Relaxed structures from a DFT study of interstitial C at the C core of the basal 30° Shockley partial in SiC (P63mc)

They can include metastable forms and reference structures, such as a clean host or a free molecule. Learned potentials proposed many of the starting structures, and made any amorphous part.

The defect in the dipole's cell (C449Si448), relaxed in r2SCAN:
897
Lattice="19.1785 -20.1684 -0.681 18.2296 20.1684 0.7312 0 0 12.3107" pbc="T T T"
Si 20.819 -2.2 0.132
C 15.391 -0.332 0.079
Si 11.908 0.294 0.111
C 17.267 -17.957 0.191
Si 20.832 -17.332 0.194
C 20.884 -15.441 0.248
C 20.898 -5.353 0.241
Si 19.107 -4.729 0.228
C 19.054 -2.834 0.156
C 24.433 -2.8 0.184
Si 15.491 -2.222 0.19
Si 26.209 -2.137 0.196
C 10.225 -0.572 0.215
C 15.551 -15.435 0.285
Si 19.111 -14.809 0.259
C 19.14 -12.913 0.29
C 24.499 -12.923 0.312
Si 15.585 -12.29 0.324
Si 20.924 -12.289 0.291
C 15.593 -10.406 0.324
C 20.932 -10.397 0.302
Si 17.37 -9.773 0.301
Si 22.714 -9.761 0.323
C 17.363 -7.88 0.284
C 22.707 -7.86 0.317
Si 15.584 -7.263 0.298
Si 20.92 -7.244 0.283
C 15.564 -5.377 0.271
Si 13.783 -4.759 0.311
Si 24.474 -4.696 0.277
C 13.739 -2.863 0.271
C 13.805 -12.905 0.364
C 10.258 -10.393 0.428
C 26.288 -10.402 0.383
Si 12.037 -9.777 0.376
Si 28.071 -9.768 0.449
C 12.035 -7.895 0.357
Si 10.255 -7.287 0.419
Si 26.285 -7.211 0.391
C 10.254 -5.412 0.428
C 26.281 -5.299 0.358
Si 10.265 -2.394 0.429
C 28.067 -7.855 0.476
Si 8.476 -4.791 0.507
Si 29.895 -4.699 0.543
C 31.673 -5.35 0.596
C 8.483 -2.911 0.56
C 29.94 -2.802 0.603
C 3.223 -2.843 0.667
Si 5.003 -2.218 0.653
Si 31.753 -2.192 0.69
C 5.078 -0.323 0.749
Si 8.624 0.269 0.735
C 31.879 -0.298 0.836
Si 3.325 0.315 0.775
Si 35.419 0.321 0.837
Si 30.142 0.343 0.91
C 3.422 2.205 0.871
Si 7.04 2.797 0.932
C 8.832 2.123 0.991
C 30.201 2.242 1.025
Si 33.738 2.844 0.961
C 7.085 4.69 0.994
Si 5.299 5.342 0.962
Si 7.111 7.861 1.038
Si 28.479 2.971 1.142
Si 10.693 5.29 1.113
Si 32.016 5.373 1.069
C 10.689 7.21 1.121
C 28.49 4.826 1.163
Si 26.71 5.42 1.241
C 26.708 7.297 1.232
Si 12.471 7.853 1.205
Si 28.488 7.903 1.173
C 12.464 9.754 1.215
Si 24.927 10.398 1.229
C 24.93 12.28 1.225
Si 12.472 12.923 1.248
C 24.998 2.252 1.315
C 12.5 4.692 1.261
C 23.182 4.753 1.322
Si 16.078 5.35 1.326
Si 21.405 5.373 1.342
C 16.053 7.246 1.283
C 21.384 7.265 1.309
Si 17.828 7.876 1.304
Si 23.154 7.896 1.285
C 17.819 9.765 1.292
C 23.15 9.776 1.267
Si 14.248 10.39 1.261
Si 19.597 10.399 1.293
C 14.253 12.291 1.282
C 19.604 12.293 1.301
Si 17.828 12.915 1.309
Si 23.159 12.909 1.271
C 17.853 14.805 1.34
C 23.176 14.793 1.303
Si 16.081 15.438 1.339
Si 21.411 15.432 1.339
Si 25.074 0.352 1.436
C 14.346 2.187 1.424
C 19.708 2.215 1.427
Si 12.531 2.801 1.361
Si 17.92 2.837 1.425
Si 23.224 2.865 1.371
C 17.867 4.726 1.357
C 16.132 17.334 1.4
Si 17.922 17.964 1.418
C 23.344 -0.297 1.525
Si 19.809 0.32 1.532
C 18 19.859 1.496
C 18.06 -0.322 1.57
Si 14.478 0.295 1.608
C 19.928 -17.959 1.719
Si 18.164 -17.329 1.738
C 16.396 -2.849 1.729
C 21.732 -2.823 1.693
Si 18.153 -2.211 1.683
Si 23.502 -2.182 1.688
C 12.707 -0.368 1.717
C 18.213 -15.44 1.793
Si 16.445 -14.806 1.823
Si 21.789 -14.813 1.796
C 21.817 -12.914 1.827
Si 18.251 -12.29 1.834
Si 23.605 -12.292 1.849
C 18.26 -10.402 1.839
Si 20.039 -9.768 1.837
C 14.7 -7.888 1.847
C 20.032 -7.872 1.824
Si 18.25 -7.254 1.816
C 18.228 -5.366 1.779
C 23.583 -5.334 1.818
Si 16.445 -4.742 1.791
Si 21.784 -4.718 1.774
C 27.207 -2.721 1.815
Si 12.844 -2.255 1.819
C 16.47 -12.914 1.854
Si 12.924 -12.278 1.914
C 12.929 -10.401 1.906
C 23.609 -10.395 1.868
Si 14.705 -9.776 1.867
Si 25.394 -9.759 1.912
C 25.388 -7.847 1.919
Si 12.921 -7.278 1.884
Si 23.598 -7.23 1.86
C 12.908 -5.397 1.87
Si 27.192 -4.654 1.903
Si 9.364 -9.778 1.975
C 9.363 -7.902 1.963
Si 7.589 -7.28 2.026
Si 28.966 -7.223 2.033
Si 11.13 -4.792 1.966
C 11.1 -2.897 1.997
C 7.596 -5.405 2.053
C 28.976 -5.317 2.05
Si 5.836 -4.751 2.111
Si 7.65 -2.257 2.141
Si 29.052 -2.16 2.144
Si 32.581 -4.722 2.159
C 5.868 -2.859 2.172
C 32.632 -2.825 2.227
Si 2.348 -2.208 2.217
Si 34.431 -2.201 2.266
C 7.756 -0.365 2.264
C 2.418 -0.312 2.293
Si 0.665 0.319 2.315
Si 5.992 0.293 2.303
Si 27.635 0.549 2.347
C 34.519 -0.306 2.365
Si 32.761 0.329 2.402
C 6.113 2.182 2.442
Si 4.336 2.825 2.429
C 29.274 -0.294 2.454
C 32.843 2.219 2.495
C 4.389 4.718 2.486
Si 9.777 2.73 2.614
Si 31.091 2.86 2.566
C 9.79 4.647 2.624
C 31.124 4.749 2.614
Si 7.999 5.31 2.557
C 8.007 7.223 2.583
Si 9.793 7.849 2.65
C 27.62 2.368 2.705
Si 29.369 5.417 2.694
C 29.376 7.294 2.703
C 9.787 9.756 2.678
Si 11.569 10.393 2.744
Si 25.852 2.917 2.824
C 25.827 4.79 2.798
Si 13.397 5.334 2.799
Si 24.054 5.396 2.845
C 13.377 7.234 2.76
C 18.722 7.255 2.849
C 24.043 7.281 2.821
Si 15.155 7.867 2.81
Si 20.494 7.885 2.846
Si 25.817 7.902 2.778
C 15.145 9.76 2.806
C 20.486 9.771 2.83
C 25.815 9.776 2.76
Si 16.926 10.395 2.829
Si 22.262 10.402 2.81
C 11.57 12.301 2.772
C 16.932 12.292 2.843
C 22.268 12.291 2.813
Si 15.153 12.915 2.831
Si 20.496 12.915 2.84
C 11.607 2.133 2.892
C 22.358 2.23 2.929
Si 15.245 2.825 2.949
C 15.193 4.715 2.866
C 20.528 4.736 2.893
Si 18.747 5.361 2.889
C 15.178 14.808 2.862
C 20.517 14.802 2.871
Si 18.749 15.436 2.889
C 18.795 17.33 2.946
C 26.055 -0.247 2.99
Si 22.448 0.335 3.045
C 17.043 2.206 2.975
Si 20.579 2.848 2.951
C 15.421 -0.338 3.134
C 20.702 -0.312 3.09
Si 17.162 0.31 3.089
C 19.054 -2.835 3.236
Si 20.818 -2.199 3.211
C 17.266 -17.957 3.268
Si 20.83 -17.331 3.27
C 20.884 -15.441 3.325
Si 19.111 -14.809 3.336
C 15.571 -5.382 3.346
C 20.898 -5.354 3.32
Si 19.108 -4.73 3.306
C 13.76 -2.878 3.338
C 24.449 -2.787 3.261
Si 15.504 -2.227 3.26
Si 26.237 -2.118 3.28
Si 11.794 0.251 3.291
C 15.551 -15.435 3.362
C 13.806 -12.906 3.441
C 19.14 -12.913 3.368
C 24.498 -12.922 3.39
Si 15.585 -12.291 3.401
Si 20.924 -12.289 3.368
C 15.594 -10.407 3.4
C 20.932 -10.398 3.379
Si 17.371 -9.774 3.379
Si 22.714 -9.763 3.4
C 12.035 -7.9 3.434
C 17.366 -7.882 3.36
C 22.706 -7.862 3.394
Si 15.587 -7.267 3.376
Si 20.92 -7.245 3.361
C 26.283 -5.299 3.434
Si 13.793 -4.769 3.386
Si 24.48 -4.689 3.354
C 10.257 -10.393 3.506
C 26.288 -10.402 3.46
Si 12.038 -9.78 3.452
Si 28.071 -9.767 3.526
Si 10.252 -7.3 3.491
Si 26.286 -7.211 3.468
C 10.247 -5.435 3.502
C 28.067 -7.854 3.553
Si 8.477 -4.798 3.591
Si 29.894 -4.7 3.625
Si 10.234 -2.333 3.608
C 31.673 -5.35 3.675
C 8.476 -2.923 3.656
C 3.215 -2.845 3.741
C 29.936 -2.803 3.693
Si 4.992 -2.22 3.728
Si 31.748 -2.187 3.774
C 5.06 -0.325 3.809
Si 3.314 0.314 3.842
C 31.859 -0.294 3.933
Si 8.581 0.26 3.867
Si 35.42 0.321 3.915
C 3.42 2.204 3.947
Si 30.102 0.351 4.005
Si 7.029 2.805 4.019
Si 33.737 2.845 4.038
Si 5.297 5.345 4.041
C 8.808 2.138 4.081
C 30.204 2.24 4.109
C 7.079 4.697 4.073
Si 32.017 5.373 4.146
Si 7.111 7.862 4.116
C 10.215 -0.514 4.152
Si 28.474 2.927 4.229
C 28.485 4.802 4.245
Si 10.699 5.299 4.192
C 10.691 7.214 4.198
C 12.504 4.689 4.327
Si 26.712 5.414 4.319
C 26.709 7.293 4.31
Si 12.473 7.855 4.282
Si 28.487 7.903 4.251
C 12.465 9.755 4.293
C 23.149 9.776 4.344
Si 14.249 10.391 4.339
Si 24.926 10.398 4.306
C 24.929 12.279 4.303
Si 12.472 12.923 4.325
Si 23.158 12.908 4.348
C 24.998 2.261 4.389
Si 12.539 2.797 4.42
Si 23.225 2.865 4.446
C 17.866 4.726 4.435
C 23.182 4.753 4.399
Si 16.078 5.35 4.404
Si 21.405 5.373 4.419
C 16.053 7.246 4.36
C 21.384 7.265 4.387
Si 17.829 7.876 4.382
Si 23.153 7.896 4.362
C 17.819 9.766 4.37
Si 19.597 10.399 4.371
C 14.254 12.291 4.36
C 19.604 12.292 4.379
Si 17.828 12.915 4.387
C 17.853 14.805 4.418
C 23.173 14.791 4.378
Si 16.081 15.438 4.417
Si 21.409 15.431 4.415
Si 25.114 0.369 4.497
C 14.36 2.19 4.491
C 19.708 2.215 4.506
Si 17.92 2.836 4.504
C 16.132 17.333 4.477
Si 17.921 17.964 4.495
C 23.364 -0.289 4.586
Si 19.805 0.32 4.613
C 17.999 19.859 4.573
C 12.853 -0.373 4.737
C 18.053 -0.321 4.653
Si 14.544 0.295 4.656
C 19.926 -17.959 4.796
Si 18.163 -17.329 4.816
C 16.395 -2.847 4.809
C 21.735 -2.82 4.769
Si 18.152 -2.21 4.763
Si 23.507 -2.174 4.761
C 18.213 -15.44 4.87
Si 16.444 -14.806 4.901
Si 21.786 -14.81 4.875
C 16.47 -12.914 4.932
C 21.816 -12.912 4.905
Si 18.251 -12.29 4.912
Si 23.605 -12.292 4.928
C 18.26 -10.403 4.917
C 23.61 -10.395 4.946
Si 14.709 -9.781 4.944
Si 20.039 -9.768 4.915
C 14.709 -7.898 4.924
C 20.032 -7.872 4.902
Si 18.249 -7.255 4.894
Si 23.599 -7.229 4.936
C 12.932 -5.427 4.944
C 18.228 -5.366 4.857
C 23.584 -5.334 4.893
Si 16.444 -4.742 4.87
Si 21.786 -4.716 4.851
C 27.198 -2.731 4.896
Si 12.88 -2.269 4.878
Si 12.924 -12.278 4.991
C 12.93 -10.401 4.984
Si 25.394 -9.758 4.99
C 9.363 -7.902 5.043
C 25.389 -7.846 4.996
Si 12.933 -7.294 4.961
Si 11.157 -4.849 5.02
Si 27.189 -4.658 4.981
C 11.174 -3.018 5.024
Si 9.364 -9.778 5.054
Si 7.588 -7.282 5.105
Si 28.965 -7.225 5.111
C 7.59 -5.409 5.131
C 28.974 -5.321 5.129
Si 5.828 -4.757 5.188
Si 32.583 -4.723 5.236
C 5.842 -2.87 5.248
Si 7.602 -2.253 5.21
Si 29.023 -2.148 5.223
C 32.637 -2.828 5.303
Si 2.349 -2.208 5.296
Si 34.433 -2.201 5.343
C 7.609 -0.36 5.318
C 2.423 -0.313 5.373
C 34.526 -0.307 5.441
Si 0.665 0.318 5.394
Si 5.92 0.303 5.377
C 29.161 -0.263 5.515
Si 32.773 0.33 5.471
C 6.094 2.189 5.521
Si 4.326 2.833 5.508
C 32.847 2.22 5.573
Si 31.095 2.862 5.64
C 4.385 4.722 5.564
Si 8.001 5.312 5.633
Si 9.796 2.741 5.678
C 9.797 4.655 5.698
C 31.126 4.75 5.691
C 8.008 7.224 5.661
Si 9.793 7.852 5.727
C 27.591 2.372 5.778
Si 29.371 5.419 5.763
C 13.376 7.232 5.836
C 29.377 7.295 5.778
C 9.787 9.758 5.755
C 25.815 9.775 5.837
Si 11.57 10.394 5.822
C 11.57 12.301 5.849
C 10.247 -0.522 5.912
C 11.64 2.155 5.949
Si 25.837 2.928 5.899
C 15.192 4.714 5.945
C 25.821 4.797 5.878
Si 13.396 5.33 5.876
Si 24.051 5.399 5.922
C 18.722 7.255 5.927
C 24.041 7.283 5.899
Si 15.155 7.867 5.887
Si 20.494 7.884 5.924
Si 25.817 7.902 5.855
C 15.144 9.76 5.884
C 20.486 9.77 5.908
Si 16.926 10.394 5.907
Si 22.263 10.402 5.888
C 16.933 12.291 5.921
C 22.269 12.291 5.891
Si 15.153 12.915 5.908
Si 20.496 12.915 5.918
C 15.179 14.807 5.94
C 25.948 -0.285 6.046
C 22.361 2.23 6.007
Si 15.241 2.825 6.026
Si 20.581 2.847 6.029
C 20.529 4.736 5.97
Si 18.747 5.361 5.967
C 20.517 14.802 5.95
Si 18.749 15.436 5.967
C 18.795 17.331 6.025
Si 22.46 0.335 6.114
Si 27.59 0.553 6.141
C 17.04 2.206 6.054
C 15.412 -0.333 6.229
C 20.71 -0.311 6.166
Si 11.876 0.265 6.179
Si 17.157 0.311 6.18
C 17.266 -17.957 6.347
Si 20.827 -17.33 6.348
C 19.056 -2.834 6.314
C 24.433 -2.8 6.34
Si 15.502 -2.223 6.343
Si 20.821 -2.199 6.288
C 15.55 -15.435 6.441
C 20.882 -15.44 6.403
Si 19.11 -14.808 6.414
C 19.139 -12.913 6.445
Si 20.924 -12.288 6.446
C 17.365 -7.881 6.439
Si 20.92 -7.244 6.438
C 15.569 -5.38 6.425
C 20.899 -5.353 6.397
Si 19.109 -4.73 6.384
Si 24.474 -4.696 6.433
C 13.757 -2.871 6.423
Si 26.209 -2.137 6.352
C 13.805 -12.906 6.52
C 24.5 -12.924 6.468
Si 15.585 -12.291 6.48
C 15.594 -10.407 6.48
C 20.932 -10.397 6.457
C 26.287 -10.401 6.538
Si 12.038 -9.78 6.531
Si 17.37 -9.774 6.457
Si 22.714 -9.761 6.477
C 12.035 -7.899 6.512
C 22.707 -7.86 6.472
Si 15.587 -7.265 6.453
Si 26.285 -7.211 6.546
C 26.281 -5.299 6.513
Si 13.791 -4.764 6.463
Si 10.256 -2.331 6.49
C 10.257 -10.394 6.584
Si 28.071 -9.767 6.605
C 28.067 -7.854 6.632
Si 10.252 -7.297 6.572
C 10.249 -5.429 6.574
Si 8.481 -4.788 6.656
Si 29.895 -4.699 6.698
C 8.489 -2.908 6.699
C 31.673 -5.35 6.752
C 3.216 -2.845 6.823
C 29.94 -2.802 6.758
Si 4.992 -2.22 6.81
Si 31.753 -2.192 6.845
Si 8.661 0.245 6.765
C 5.054 -0.326 6.904
Si 3.312 0.315 6.932
C 31.879 -0.297 6.992
Si 35.418 0.321 6.994
C 3.414 2.205 7.024
Si 30.142 0.343 7.065
C 8.843 2.116 7.133
Si 7.042 2.79 7.088
Si 33.737 2.844 7.116
C 7.088 4.688 7.149
Si 5.3 5.341 7.118
C 30.201 2.241 7.18
Si 32.016 5.373 7.225
Si 7.111 7.864 7.194
Si 28.48 2.97 7.297
C 28.49 4.826 7.319
Si 10.7 5.307 7.271
C 10.691 7.219 7.275
Si 28.488 7.901 7.329
C 12.501 4.692 7.407
Si 26.71 5.419 7.396
C 16.053 7.246 7.438
C 26.708 7.296 7.388
Si 12.474 7.856 7.359
Si 23.154 7.896 7.44
C 12.466 9.756 7.37
C 17.818 9.765 7.448
C 23.149 9.776 7.423
Si 14.249 10.391 7.417
Si 19.597 10.399 7.449
Si 24.926 10.397 7.385
C 14.254 12.292 7.437
C 24.929 12.279 7.382
Si 12.473 12.923 7.403
Si 23.158 12.908 7.428
C 24.999 2.252 7.471
Si 12.531 2.8 7.497
Si 23.224 2.865 7.527
C 17.866 4.726 7.513
C 23.182 4.752 7.478
Si 16.078 5.35 7.482
Si 21.405 5.372 7.498
C 21.384 7.264 7.465
Si 17.828 7.876 7.459
C 19.604 12.292 7.457
Si 17.828 12.915 7.465
C 17.853 14.805 7.496
C 23.173 14.791 7.459
Si 16.081 15.438 7.495
Si 21.409 15.431 7.495
Si 25.074 0.352 7.592
C 14.347 2.191 7.571
C 19.707 2.215 7.583
Si 17.92 2.837 7.581
C 16.131 17.334 7.556
Si 17.921 17.964 7.574
C 18.06 -0.322 7.73
C 23.344 -0.297 7.681
Si 14.477 0.299 7.733
Si 19.808 0.32 7.69
C 17.998 19.859 7.653
C 21.732 -2.822 7.85
Si 18.153 -2.211 7.841
Si 23.503 -2.181 7.844
C 12.708 -0.355 7.797
C 19.927 -17.958 7.875
Si 18.163 -17.329 7.894
C 18.213 -15.439 7.948
C 18.228 -5.365 7.935
Si 16.444 -4.741 7.947
Si 21.784 -4.718 7.93
C 16.396 -2.847 7.887
Si 12.843 -2.246 7.946
Si 16.445 -14.806 7.979
Si 21.788 -14.812 7.951
C 16.47 -12.914 8.01
C 21.816 -12.913 7.982
Si 18.251 -12.29 7.989
Si 23.604 -12.29 8.004
C 18.26 -10.402 7.995
C 23.609 -10.393 8.022
Si 14.705 -9.776 8.022
Si 20.039 -9.768 7.993
C 14.7 -7.887 8.002
C 20.032 -7.871 7.979
Si 12.92 -7.276 8.038
Si 18.25 -7.254 7.971
Si 23.598 -7.23 8.015
C 12.907 -5.394 8.02
C 23.583 -5.334 7.974
C 27.207 -2.721 7.971
Si 12.924 -12.278 8.07
C 12.929 -10.4 8.062
Si 9.365 -9.777 8.132
Si 25.394 -9.759 8.068
C 9.363 -7.901 8.12
C 25.388 -7.847 8.074
Si 11.129 -4.785 8.083
Si 27.192 -4.654 8.058
C 11.099 -2.886 8.07
Si 7.59 -7.277 8.18
Si 28.966 -7.223 8.189
C 7.598 -5.401 8.205
C 28.976 -5.317 8.206
Si 5.837 -4.75 8.263
Si 32.581 -4.722 8.315
C 5.872 -2.858 8.322
Si 7.655 -2.25 8.276
Si 29.052 -2.16 8.299
C 32.632 -2.825 8.383
Si 2.348 -2.208 8.375
Si 34.431 -2.201 8.422
C 7.774 -0.361 8.35
Si 6 0.293 8.429
C 2.417 -0.313 8.454
C 34.519 -0.306 8.522
Si 0.664 0.319 8.474
Si 27.635 0.55 8.503
C 29.274 -0.294 8.61
Si 32.761 0.329 8.558
C 6.103 2.182 8.588
Si 4.33 2.825 8.579
C 4.388 4.719 8.641
C 32.843 2.219 8.651
Si 9.772 2.752 8.745
Si 31.091 2.86 8.721
Si 7.999 5.317 8.711
C 8.007 7.228 8.737
C 9.795 4.663 8.77
C 31.124 4.749 8.77
Si 29.37 5.417 8.85
Si 9.793 7.851 8.806
C 9.787 9.757 8.834
C 27.62 2.368 8.86
C 13.375 7.232 8.915
C 29.377 7.294 8.86
Si 25.818 7.902 8.933
C 25.815 9.776 8.916
Si 11.57 10.393 8.9
C 11.57 12.301 8.927
C 11.615 2.163 9.038
Si 25.852 2.917 8.98
C 15.191 4.713 9.022
C 20.528 4.736 9.049
C 25.827 4.79 8.954
Si 13.395 5.331 8.954
Si 18.746 5.361 9.045
Si 24.054 5.396 9
C 18.721 7.255 9.005
C 24.043 7.281 8.977
Si 15.154 7.866 8.965
Si 20.494 7.884 9.002
C 15.144 9.759 8.962
C 20.486 9.77 8.986
Si 16.926 10.394 8.985
Si 22.262 10.402 8.966
C 16.932 12.291 8.999
C 22.268 12.291 8.969
Si 15.153 12.915 8.986
Si 20.496 12.915 8.997
C 15.178 14.808 9.018
C 20.517 14.802 9.028
Si 18.749 15.436 9.045
C 26.055 -0.247 9.145
C 17.038 2.205 9.129
C 22.357 2.23 9.085
Si 15.24 2.824 9.103
Si 20.578 2.848 9.107
C 18.795 17.33 9.103
C 20.701 -0.312 9.247
Si 17.148 0.31 9.245
Si 22.447 0.335 9.201
C 15.397 -0.334 9.286
Si 11.841 0.297 9.317
C 17.267 -17.957 9.424
Si 20.832 -17.332 9.426
C 19.052 -2.834 9.394
C 24.449 -2.787 9.416
Si 15.491 -2.223 9.412
Si 20.816 -2.199 9.368
Si 26.237 -2.118 9.435
C 15.551 -15.435 9.518
C 20.884 -15.441 9.481
Si 19.111 -14.809 9.492
C 19.14 -12.913 9.523
C 24.494 -12.915 9.545
Si 20.924 -12.288 9.523
C 20.932 -10.397 9.535
Si 17.37 -9.773 9.534
C 17.363 -7.88 9.516
C 22.706 -7.861 9.55
Si 15.584 -7.263 9.531
Si 20.919 -7.244 9.517
C 15.564 -5.376 9.501
C 20.897 -5.353 9.476
Si 13.784 -4.759 9.538
Si 19.106 -4.729 9.463
Si 24.48 -4.689 9.51
C 13.739 -2.864 9.487
C 13.806 -12.905 9.597
Si 15.585 -12.29 9.557
C 15.593 -10.405 9.556
C 26.288 -10.401 9.616
Si 12.037 -9.777 9.608
Si 22.714 -9.762 9.556
C 12.035 -7.894 9.589
Si 10.255 -7.287 9.643
Si 26.286 -7.211 9.623
C 10.253 -5.412 9.647
C 26.283 -5.299 9.589
C 10.257 -10.391 9.662
Si 28.071 -9.767 9.683
C 28.067 -7.855 9.709
Si 8.479 -4.788 9.741
Si 10.26 -2.372 9.677
C 31.673 -5.35 9.83
Si 29.894 -4.7 9.781
C 8.485 -2.909 9.797
C 29.936 -2.803 9.849
C 3.223 -2.843 9.897
Si 5.005 -2.219 9.881
Si 31.748 -2.188 9.93
C 10.263 -0.528 9.88
C 5.085 -0.324 9.957
Si 3.329 0.314 9.995
Si 8.586 0.357 9.966
C 31.859 -0.294 10.088
Si 35.421 0.321 10.071
C 3.422 2.204 10.101
Si 30.101 0.352 10.16
C 8.771 2.212 10.181
Si 7.01 2.834 10.153
Si 33.738 2.845 10.193
C 7.069 4.717 10.226
Si 5.291 5.355 10.196
C 30.204 2.239 10.264
Si 32.017 5.373 10.302
Si 7.11 7.862 10.272
Si 28.474 2.927 10.384
C 28.485 4.802 10.4
Si 10.695 5.294 10.355
C 10.69 7.212 10.355
Si 12.471 7.853 10.438
Si 28.487 7.905 10.406
C 12.465 9.754 10.448
C 24.998 2.261 10.545
C 12.503 4.692 10.487
Si 26.712 5.414 10.474
C 16.052 7.245 10.516
C 21.384 7.265 10.542
C 26.709 7.294 10.465
Si 17.828 7.876 10.537
Si 23.154 7.897 10.517
C 17.818 9.765 10.526
C 23.15 9.776 10.5
Si 14.248 10.39 10.494
Si 19.597 10.399 10.526
Si 24.927 10.399 10.462
C 14.253 12.291 10.515
C 19.604 12.292 10.535
C 24.93 12.282 10.458
Si 12.472 12.923 10.481
Si 17.828 12.915 10.543
Si 23.16 12.91 10.504
C 23.177 14.793 10.533
C 14.356 2.19 10.648
Si 12.538 2.802 10.584
Si 23.225 2.866 10.601
C 17.864 4.725 10.591
C 23.182 4.754 10.554
Si 16.076 5.348 10.56
Si 21.405 5.373 10.575
C 17.853 14.805 10.574
Si 16.081 15.438 10.572
Si 21.412 15.433 10.57
C 16.133 17.333 10.633
C 23.364 -0.289 10.741
Si 25.114 0.369 10.652
C 19.704 2.215 10.661
Si 17.916 2.835 10.659
Si 17.922 17.964 10.652
C 18.001 19.859 10.731
C 18.042 -0.321 10.808
Si 14.515 0.295 10.815
Si 19.798 0.32 10.768
C 21.736 -2.82 10.924
Si 18.144 -2.21 10.918
Si 23.507 -2.174 10.916
C 12.794 -0.353 10.888
C 19.93 -17.96 10.952
Si 18.165 -17.33 10.971
C 18.214 -15.44 11.026
Si 21.786 -14.81 11.03
Si 18.247 -7.253 11.049
C 18.224 -5.364 11.013
C 23.584 -5.334 11.048
Si 16.438 -4.739 11.025
Si 21.786 -4.716 11.006
C 16.383 -2.843 10.964
Si 12.86 -2.251 11.034
Si 16.445 -14.807 11.057
C 16.47 -12.913 11.087
C 21.815 -12.912 11.061
Si 12.924 -12.276 11.146
Si 18.251 -12.29 11.067
Si 23.603 -12.29 11.083
C 12.929 -10.398 11.139
C 18.26 -10.402 11.072
C 23.609 -10.393 11.102
Si 14.707 -9.778 11.1
Si 20.039 -9.768 11.071
Si 25.394 -9.758 11.146
C 14.705 -7.893 11.079
C 20.03 -7.871 11.057
Si 12.929 -7.285 11.116
Si 23.599 -7.23 11.091
C 12.924 -5.413 11.099
Si 27.189 -4.658 11.137
C 27.198 -2.731 11.052
Si 9.367 -9.772 11.209
C 9.367 -7.891 11.197
C 25.389 -7.846 11.152
Si 11.151 -4.826 11.176
C 11.147 -2.976 11.183
C 10.069 -0.038 11.215
Si 7.59 -7.278 11.258
Si 28.965 -7.225 11.266
C 7.595 -5.404 11.284
C 28.974 -5.321 11.284
Si 5.833 -4.752 11.342
Si 32.583 -4.724 11.392
C 5.859 -2.864 11.402
Si 7.625 -2.241 11.364
Si 29.022 -2.148 11.378
C 32.637 -2.828 11.458
Si 2.355 -2.207 11.451
Si 34.433 -2.201 11.498
C 2.435 -0.312 11.527
C 7.659 -0.347 11.485
Si 0.673 0.318 11.55
Si 5.949 0.308 11.524
C 34.526 -0.307 11.596
Si 32.773 0.33 11.626
C 29.161 -0.263 11.671
C 6.1 2.197 11.669
C 32.847 2.22 11.728
Si 4.33 2.834 11.661
C 4.384 4.724 11.719
Si 9.783 2.678 11.805
Si 31.095 2.862 11.795
C 31.126 4.75 11.846
Si 8.005 5.307 11.788
C 8.008 7.222 11.816
C 27.591 2.372 11.933
C 9.794 4.632 11.854
Si 29.371 5.419 11.919
C 29.377 7.295 11.933
Si 9.792 7.849 11.884
C 9.787 9.756 11.911
C 25.821 4.797 12.033
Si 13.393 5.329 12.036
C 13.375 7.231 11.994
Si 15.154 7.866 12.043
Si 25.818 7.904 12.01
C 15.144 9.759 12.039
C 25.817 9.779 11.992
Si 11.569 10.393 11.978
Si 22.263 10.403 12.044
C 11.57 12.3 12.005
C 22.269 12.292 12.046
C 11.649 2.162 12.126
Si 25.837 2.928 12.055
C 15.19 4.712 12.103
C 20.529 4.736 12.125
Si 18.747 5.361 12.121
Si 24.051 5.4 12.078
C 18.722 7.255 12.082
C 24.042 7.284 12.054
Si 20.494 7.885 12.079
C 20.487 9.771 12.063
Si 16.926 10.394 12.062
C 16.932 12.291 12.076
Si 15.153 12.915 12.064
Si 20.496 12.916 12.074
C 15.179 14.807 12.095
C 20.519 14.803 12.105
Si 18.751 15.437 12.122
C 25.948 -0.285 12.201
C 17.036 2.205 12.211
C 22.361 2.23 12.162
Si 15.237 2.822 12.185
Si 20.58 2.847 12.184
C 18.799 17.332 12.18
C 20.709 -0.312 12.319
Si 17.144 0.311 12.336
Si 22.459 0.335 12.268
Si 27.59 0.553 12.296
